Relaxed structures: Ba3Mg2Cu2As4

A uniaxial stress strained Ba3Mg2Cu2As4 along [11-20]. Positive strain is tensile. Indices refer to the conventional cell of the ordered crystal (P-3m1). The atoms and the rest of the lattice relaxed, so that the only stress is the imposed one.

Ba3Mg2Cu2As4 (P-3m1), relaxed in HSE06 (VASP):
{"group": "P-3m1", "cell": {"a": 4.421, "c": 16.867}, "sites": [["As", "2d", "1/3", "2/3", 0.1346], ["As", "2d", "1/3", "2/3", 0.6044], ["Ba", "1a", 0, 0, 0], ["Ba", "2c", 0, 0, 0.2693], ["Cu", "2d", "1/3", "2/3", 0.8651], ["Mg", "2d", "1/3", "2/3", 0.4436]]}

Ba3Mg2Cu2As4 (P-3m1), -1% uniaxial strain along [11-20], relaxed in HSE06 (VASP):
{"group": "C2/m", "cell": {"a": 7.677, "b": 4.377, "c": 16.911, "beta": 90.06}, "sites": [["As", "4i", 0.1664, 0.5, 0.6043], ["As", "4i", 0.1674, 0.5, 0.1347], ["Ba", "2a", 0, 0, 0], ["Ba", "4i", 0.0007, 0, 0.2694], ["Cu", "4i", 0.1663, 0.5, 0.8651], ["Mg", "4i", 0.1659, 0.5, 0.4438]]}

Ba3Mg2Cu2As4 (P-3m1), -1% uniaxial strain along [11-20], relaxed in PBEsol (VASP):
{"group": "C2/m", "cell": {"a": 7.587, "b": 4.326, "c": 16.766, "beta": 90.08}, "sites": [["As", "4i", 0.1664, 0.5, 0.6062], ["As", "4i", 0.1677, 0.5, 0.1341], ["Ba", "2a", 0, 0, 0], ["Ba", "4i", 0.0008, 0, 0.2684], ["Cu", "4i", 0.1658, 0.5, 0.8654], ["Mg", "4i", 0.1658, 0.5, 0.4435]]}

Ba3Mg2Cu2As4 (P-3m1), -1% uniaxial strain along [11-20], relaxed in r2SCAN (VASP):
{"group": "C2/m", "cell": {"a": 7.647, "b": 4.36, "c": 17.003, "beta": 90.07}, "sites": [["As", "4i", 0.1664, 0.5, 0.6037], ["As", "4i", 0.1677, 0.5, 0.1347], ["Ba", "2a", 0, 0, 0], ["Ba", "4i", 0.0007, 0, 0.2694], ["Cu", "4i", 0.1661, 0.5, 0.8651], ["Mg", "4i", 0.1659, 0.5, 0.4441]]}

Ba3Mg2Cu2As4 (P-3m1), +1% uniaxial strain along [11-20], relaxed in HSE06 (VASP):
{"group": "C2/m", "cell": {"a": 7.645, "b": 4.465, "c": 16.837, "beta": 90.05}, "sites": [["As", "4i", 0.166, 0.5, 0.8654], ["As", "4i", 0.1669, 0.5, 0.3956], ["Ba", "2a", 0, 0, 0], ["Ba", "4i", 0.0006, 0, 0.2693], ["Cu", "4i", 0.1668, 0.5, 0.1349], ["Mg", "4i", 0.1673, 0.5, 0.5564]]}

Ba3Mg2Cu2As4 (P-3m1), +1% uniaxial strain along [11-20], relaxed in PBEsol (VASP):
{"group": "C2/m", "cell": {"a": 7.549, "b": 4.413, "c": 16.682, "beta": 90.07}, "sites": [["As", "4i", 0.1656, 0.5, 0.8659], ["As", "4i", 0.1669, 0.5, 0.3936], ["Ba", "2a", 0, 0, 0], ["Ba", "4i", 0.0008, 0, 0.2682], ["Cu", "4i", 0.1674, 0.5, 0.1345], ["Mg", "4i", 0.1675, 0.5, 0.5568]]}

Ba3Mg2Cu2As4 (P-3m1), +1% uniaxial strain along [11-20], relaxed in r2SCAN (VASP):
{"group": "C2/m", "cell": {"a": 7.611, "b": 4.449, "c": 16.925, "beta": 90.06}, "sites": [["As", "4i", 0.1657, 0.5, 0.8654], ["As", "4i", 0.1669, 0.5, 0.3962], ["Ba", "2a", 0, 0, 0], ["Ba", "4i", 0.0006, 0, 0.2693], ["Cu", "4i", 0.167, 0.5, 0.1348], ["Mg", "4i", 0.1674, 0.5, 0.5562]]}

Ba3Mg2Cu2As4 (P-3m1), +2% uniaxial strain along [11-20], relaxed in HSE06 (VASP):
{"group": "C2/m", "cell": {"a": 7.629, "b": 4.509, "c": 16.799, "beta": 90.11}, "sites": [["As", "4i", 0.1654, 0.5, 0.8654], ["As", "4i", 0.1671, 0.5, 0.3955], ["Ba", "2a", 0, 0, 0], ["Ba", "4i", 0.0011, 0, 0.2693], ["Cu", "4i", 0.1669, 0.5, 0.1348], ["Mg", "4i", 0.168, 0.5, 0.5565]]}

Ba3Mg2Cu2As4 (P-3m1), +2% uniaxial strain along [11-20], relaxed in PBEsol (VASP):
{"group": "C2/m", "cell": {"a": 7.532, "b": 4.457, "c": 16.642, "beta": 90.14}, "sites": [["As", "4i", 0.1646, 0.5, 0.866], ["As", "4i", 0.1671, 0.5, 0.3936], ["Ba", "2a", 0, 0, 0], ["Ba", "4i", 0.0015, 0, 0.2681], ["Cu", "4i", 0.1679, 0.5, 0.1345], ["Mg", "4i", 0.1684, 0.5, 0.557]]}

Ba3Mg2Cu2As4 (P-3m1), +2% uniaxial strain along [11-20], relaxed in r2SCAN (VASP):
{"group": "C2/m", "cell": {"a": 7.594, "b": 4.493, "c": 16.887, "beta": 90.12}, "sites": [["As", "4i", 0.1648, 0.5, 0.8654], ["As", "4i", 0.1672, 0.5, 0.3961], ["Ba", "2a", 0, 0, 0], ["Ba", "4i", 0.0012, 0, 0.2692], ["Cu", "4i", 0.1671, 0.5, 0.1347], ["Mg", "4i", 0.1681, 0.5, 0.5563]]}

Ba3Mg2Cu2As4 (P-3m1), +2% uniaxial strain along [11-20], other dimensions held, relaxed in HSE06 (VASP):
{"group": "C2/m", "cell": {"a": 7.657, "b": 4.509, "c": 16.864, "beta": 90.0}, "sites": [["As", "4i", 0.1656, 0.5, 0.8654], ["As", "4i", 0.1671, 0.5, 0.3957], ["Ba", "2a", 0, 0, 0], ["Ba", "4i", 0.001, 0, 0.2693], ["Cu", "4i", 0.1667, 0.5, 0.1349], ["Mg", "4i", 0.1677, 0.5, 0.5565]]}

Ba3Mg2Cu2As4 (P-3m1), +2% uniaxial strain along [11-20], other dimensions held, relaxed in PBEsol (VASP):
{"group": "C2/m", "cell": {"a": 7.568, "b": 4.457, "c": 16.725, "beta": 90.0}, "sites": [["As", "4i", 0.165, 0.5, 0.8659], ["As", "4i", 0.1671, 0.5, 0.3938], ["Ba", "2a", 0, 0, 0], ["Ba", "4i", 0.0012, 0, 0.2682], ["Cu", "4i", 0.1676, 0.5, 0.1345], ["Mg", "4i", 0.168, 0.5, 0.5569]]}

Ba3Mg2Cu2As4 (P-3m1), +2% uniaxial strain along [11-20], other dimensions held, relaxed in r2SCAN (VASP):
{"group": "C2/m", "cell": {"a": 7.629, "b": 4.493, "c": 16.964, "beta": 90.0}, "sites": [["As", "4i", 0.1652, 0.5, 0.8654], ["As", "4i", 0.1672, 0.5, 0.3963], ["Ba", "2a", 0, 0, 0], ["Ba", "4i", 0.001, 0, 0.2693], ["Cu", "4i", 0.1668, 0.5, 0.1347], ["Mg", "4i", 0.1678, 0.5, 0.5562]]}
